Relaxed structures: P-3m1 ZrS2(0001) on Fd-3m C(111)

4 cells of ZrS2(0001) on 9 of C(111), with [2-1-10] along [10-1]; the film is strained by +2.6% and +2.6% in the plane and −1.4% along its normal. The learned potential PET-MAD placed the film on the substrate, for up to three pairs of terminations. DFT then relaxed up to 6 Å on each side of the interface, with the rest of the substrate held and the rest of the film rigid, and the same atoms of each slab alone.

The interface (126 C, 9 H, 32 S and 16 Zr atoms), relaxed in r2SCAN+rVV10:
183
Lattice="7.5494 0 0 -3.7747 6.5379 0 0 0 50.4" pbc="T T F"
H 1.26 0.726 7.535
H 3.776 0.726 7.535
H 6.293 0.726 7.535
H 0.002 2.905 7.535
H 2.518 2.905 7.535
H 5.035 2.905 7.535
H -1.257 5.085 7.535
H 1.26 5.085 7.535
H 3.776 5.085 7.535
C 1.259 0.726 8.635
C 3.775 0.726 8.635
C 6.292 0.726 8.635
C 0 2.905 8.635
C 2.517 2.905 8.635
C 5.033 2.905 8.635
C -1.258 5.085 8.635
C 1.259 5.085 8.635
C 3.775 5.085 8.635
C 0.001 1.452 9.119
C 2.517 1.452 9.119
C 5.034 1.452 9.119
C -1.258 3.631 9.119
C 1.259 3.631 9.119
C 3.775 3.631 9.119
C -2.516 5.811 9.119
C 0.001 5.811 9.119
C 2.517 5.811 9.119
C 0 1.452 10.661
C 2.517 1.452 10.661
C 5.033 1.452 10.661
C -1.258 3.632 10.661
C 1.258 3.632 10.661
C 3.775 3.632 10.661
C -2.516 5.811 10.661
C 0 5.811 10.661
C 2.517 5.811 10.661
C 0 0 11.174
C 2.517 0 11.174
C 5.033 0 11.174
C -1.258 2.179 11.174
C 1.259 2.179 11.174
C 3.775 2.179 11.174
C -2.516 4.358 11.174
C 0 4.358 11.174
C 2.517 4.358 11.174
C 0 0 12.711
C 2.517 0 12.711
C 5.033 0 12.711
C -1.258 2.179 12.711
C 1.258 2.179 12.711
C 3.775 2.179 12.711
C -2.517 4.359 12.711
C 0 4.359 12.711
C 2.516 4.359 12.711
C 1.258 0.726 13.225
C 3.775 0.726 13.225
C 6.291 0.726 13.225
C 0 2.906 13.225
C 2.516 2.906 13.225
C 5.033 2.906 13.225
C -1.258 5.085 13.225
C 1.258 5.085 13.225
C 3.775 5.085 13.225
C 1.258 0.726 14.766
C 3.775 0.726 14.766
C 6.291 0.726 14.766
C 0 2.906 14.766
C 2.516 2.906 14.766
C 5.033 2.906 14.766
C -1.258 5.085 14.766
C 1.258 5.085 14.766
C 3.775 5.085 14.766
C 0 1.453 15.28
C 2.517 1.453 15.28
C 5.033 1.453 15.28
C -1.258 3.632 15.28
C 1.258 3.632 15.28
C 3.775 3.632 15.28
C -2.517 5.811 15.28
C 0 5.811 15.28
C 2.517 5.811 15.28
C 0 1.453 16.821
C 2.517 1.453 16.821
C 5.033 1.453 16.821
C -1.258 3.632 16.821
C 1.258 3.632 16.821
C 3.775 3.632 16.821
C -2.517 5.811 16.821
C 0 5.811 16.821
C 2.517 5.811 16.821
C 0 0 17.334
C 2.517 0 17.334
C 5.033 0 17.334
C -1.258 2.179 17.334
C 1.258 2.179 17.334
C 3.775 2.179 17.334
C -2.517 4.359 17.334
C 0 4.359 17.334
C 2.516 4.359 17.334
C 7.547 0.001 18.885
C 1.255 2.177 18.88
C 3.773 2.18 18.872
C 6.29 2.179 18.88
C -2.513 4.362 18.876
C 0.001 4.358 18.88
C 2.517 4.361 18.881
C -1.26 6.534 18.876
C 1.254 6.535 18.88
C 1.257 0.72 19.393
C 3.766 0.723 19.377
C 6.287 0.726 19.401
C -0.003 2.904 19.391
C 2.515 2.906 19.35
C 5.033 2.913 19.376
C -1.251 5.081 19.396
C 1.258 5.086 19.394
C 3.78 5.089 19.39
C 3.751 0.718 20.927
C 2.509 2.909 20.935
C 5.028 2.929 20.926
C 1.269 0.728 20.969
C 6.282 0.73 20.984
C -0.003 2.917 20.961
C -1.225 5.066 20.963
C 1.248 5.081 20.964
C 3.781 5.071 20.967
C 0.006 1.462 21.442
C 2.512 1.466 21.398
C 4.987 1.478 21.374
C 1.263 3.628 21.407
C 3.761 3.626 21.398
C -2.475 5.787 21.421
C 2.515 5.8 21.442
C -1.263 3.619 21.48
C 0.009 5.821 21.481
S 4.696 1.646 23.118
S 0.202 1.7 23.247
S 2.403 5.511 23.247
S -2.152 5.6 23.243
Zr 2.443 2.947 23.43
Zr -1.513 3.36 24.164
Zr 0.107 6.167 24.163
Zr -3.599 6.435 25.126
S 0.556 4.036 25.345
S 2.326 1.105 25.582
S 3.979 3.97 25.582
S 5.715 1.058 25.845
S 0.22 2.052 28.63
S 3.995 2.052 28.63
S -1.667 5.321 28.63
S 2.108 5.321 28.63
Zr -1.667 3.142 30.029
Zr 2.108 3.142 30.029
Zr -3.554 6.411 30.029
Zr 0.22 6.411 30.029
S 2.108 0.962 31.427
S 5.883 0.962 31.427
S 0.221 4.231 31.427
S 3.995 4.231 31.427
S 0.22 2.052 34.405
S 3.995 2.052 34.405
S -1.667 5.321 34.405
S 2.108 5.321 34.405
Zr -1.667 3.142 35.804
Zr 2.108 3.142 35.804
Zr -3.554 6.411 35.804
Zr 0.22 6.411 35.804
S 2.108 0.962 37.202
S 5.883 0.962 37.202
S 0.221 4.231 37.202
S 3.995 4.231 37.202
S 0.217 2.045 40.142
S 3.991 2.045 40.142
S -1.671 5.314 40.142
S 2.104 5.314 40.142
Zr -1.673 3.127 41.538
Zr 2.102 3.127 41.538
Zr -3.56 6.396 41.538
Zr 0.215 6.396 41.538
S 2.108 0.956 42.931
S 5.883 0.956 42.931
S 0.221 4.225 42.931
S 3.996 4.225 42.931

The strained slab of P-3m1 ZrS2(0001) alone (32 S and 16 Zr atoms), relaxed in r2SCAN+rVV10:
48
Lattice="7.5494 0 0 -3.7747 6.5379 0 0 0 33.6" pbc="T T F"
S 0.198 2.063 6.79
S 3.972 2.063 6.79
S -1.689 5.332 6.792
S 2.085 5.332 6.791
Zr 2.089 3.149 8.184
Zr -1.686 3.151 8.184
Zr -3.573 6.419 8.184
Zr 0.203 6.419 8.185
S 2.087 0.973 9.579
S 5.862 0.972 9.577
S 0.2 4.24 9.579
S 3.974 4.242 9.578
S 0.205 2.059 12.509
S 3.979 2.059 12.509
S -1.683 5.328 12.509
S 2.092 5.328 12.509
Zr -1.683 3.149 13.908
Zr 2.092 3.149 13.908
Zr -3.57 6.418 13.908
Zr 0.205 6.418 13.908
S 2.092 0.969 15.306
S 5.867 0.969 15.306
S 0.205 4.238 15.306
S 3.979 4.238 15.306
S 0.205 2.059 18.284
S 3.979 2.059 18.284
S -1.683 5.328 18.284
S 2.092 5.328 18.284
Zr -1.683 3.149 19.682
Zr 2.092 3.149 19.682
Zr -3.57 6.418 19.682
Zr 0.205 6.418 19.682
S 2.092 0.969 21.081
S 5.867 0.969 21.081
S 0.205 4.238 21.081
S 3.979 4.238 21.081
S 0.201 2.052 24.021
S 3.975 2.052 24.021
S -1.687 5.321 24.021
S 2.088 5.321 24.021
Zr -1.688 3.134 25.416
Zr 2.086 3.134 25.416
Zr -3.576 6.403 25.416
Zr 0.199 6.403 25.416
S 2.093 0.963 26.81
S 5.867 0.963 26.81
S 0.205 4.232 26.81
S 3.98 4.232 26.81
